Relaxed structures: I41/amd TiO2(112) on F-43m SiGe(110)

3 cells of TiO2(112) on 4 of SiGe(110), with [11-1] along [001]; the film is strained by +1.3% and −2.6% in the plane and +1.1% along its normal. The learned potential PET-MAD placed the film on the substrate, for up to three pairs of terminations. DFT then relaxed up to 6 Å on each side of the interface, with the rest of the substrate held and the rest of the film rigid, and the same atoms of each slab alone.

The strained slab of I41/amd TiO2(112) alone (96 O and 48 Ti atoms), relaxed in r2SCAN+rVV10:
144
Lattice="0 5.5305 0 -15.6426 0 0 0 0 32" pbc="T T F"
O -13.225 1.047 6.833
O -8.012 1.046 6.834
O -2.797 1.047 6.833
O -12.034 3.813 6.832
O -6.821 3.812 6.832
O -1.605 3.813 6.832
Ti -13.075 2.571 7.798
Ti -7.862 2.571 7.798
Ti -2.647 2.571 7.798
Ti -12.182 5.337 7.798
Ti -6.968 5.336 7.798
Ti -1.754 5.337 7.798
O -11.902 1.713 8.804
O -6.688 1.713 8.803
O -1.473 1.713 8.803
O -13.353 4.478 8.805
O -8.138 4.478 8.806
O -2.924 4.478 8.805
O -14.564 2.357 9.105
O -9.35 2.357 9.105
O -4.135 2.357 9.106
O -10.692 5.122 9.104
O -5.478 5.122 9.104
O -0.264 5.122 9.105
Ti -10.606 1.261 10.124
Ti -5.392 1.26 10.124
Ti -0.178 1.26 10.124
Ti -14.65 4.026 10.124
Ti -9.436 4.027 10.124
Ti -4.222 4.026 10.124
O -14.576 0.25 11.098
O -9.362 0.25 11.098
O -4.148 0.25 11.098
O -10.681 3.015 11.098
O -5.467 3.015 11.098
O -0.252 3.015 11.098
O -11.959 0.953 11.49
O -6.745 0.953 11.49
O -1.531 0.953 11.49
O -13.298 3.719 11.49
O -8.084 3.719 11.491
O -2.869 3.719 11.49
Ti -11.977 2.68 12.464
Ti -6.763 2.68 12.464
Ti -1.549 2.68 12.464
Ti -13.279 5.445 12.465
Ti -8.065 5.445 12.465
Ti -2.851 5.445 12.465
O -13.282 1.654 13.438
O -8.068 1.654 13.438
O -2.854 1.654 13.438
O -11.975 4.419 13.44
O -6.761 4.419 13.44
O -1.547 4.419 13.44
O -10.674 2.376 13.847
O -5.46 2.376 13.847
O -0.246 2.376 13.847
O -14.584 5.142 13.846
O -9.369 5.142 13.846
O -4.155 5.142 13.846
Ti -14.585 1.351 14.822
Ti -9.37 1.351 14.822
Ti -4.156 1.351 14.822
Ti -10.672 4.115 14.822
Ti -5.458 4.115 14.822
Ti -0.244 4.115 14.822
O -10.675 0.325 15.796
O -5.461 0.325 15.796
O -0.247 0.325 15.796
O -14.582 3.089 15.797
O -9.368 3.089 15.797
O -4.154 3.089 15.797
O -13.281 1.046 16.205
O -8.067 1.046 16.205
O -2.853 1.046 16.205
O -11.976 3.813 16.203
O -6.762 3.813 16.203
O -1.548 3.813 16.203
Ti -11.977 0.021 17.179
Ti -6.763 0.021 17.179
Ti -1.549 0.021 17.179
Ti -13.279 2.786 17.18
Ti -8.065 2.786 17.18
Ti -2.851 2.786 17.18
O -11.975 1.76 18.155
O -6.761 1.76 18.155
O -1.547 1.76 18.155
O -13.282 4.526 18.153
O -8.068 4.526 18.153
O -2.854 4.526 18.153
O -14.584 2.483 18.561
O -9.369 2.483 18.561
O -4.155 2.483 18.561
O -10.674 5.247 18.562
O -5.46 5.247 18.562
O -0.246 5.247 18.562
Ti -10.672 1.457 19.537
Ti -5.458 1.457 19.537
Ti -0.244 1.457 19.537
Ti -14.585 4.222 19.536
Ti -9.37 4.222 19.536
Ti -4.156 4.222 19.536
O -14.56 0.412 20.505
O -9.346 0.412 20.505
O -4.132 0.412 20.505
O -10.695 3.178 20.502
O -5.481 3.178 20.502
O -0.267 3.178 20.502
O -11.959 1.112 20.903
O -6.745 1.112 20.903
O -1.531 1.112 20.903
O -13.296 3.877 20.904
O -8.082 3.877 20.904
O -2.868 3.877 20.904
Ti -13.198 0.092 21.871
Ti -7.983 0.092 21.871
Ti -2.769 0.092 21.871
Ti -12.06 2.858 21.872
Ti -6.846 2.858 21.872
Ti -1.631 2.858 21.872
O -13.313 1.779 22.876
O -8.099 1.779 22.876
O -2.884 1.779 22.876
O -11.941 4.543 22.878
O -6.726 4.543 22.878
O -1.512 4.543 22.878
O -10.764 2.425 23.203
O -5.549 2.425 23.203
O -0.335 2.425 23.203
O -14.486 5.189 23.207
O -9.272 5.189 23.207
O -4.058 5.189 23.207
Ti -14.801 1.553 24.191
Ti -9.587 1.553 24.191
Ti -4.373 1.553 24.191
Ti -10.456 4.317 24.189
Ti -5.242 4.317 24.189
Ti -0.028 4.317 24.189
O -10.628 0.308 25.164
O -5.414 0.308 25.164
O -0.2 0.308 25.164
O -14.632 3.073 25.168
O -9.418 3.073 25.168
O -4.204 3.073 25.168
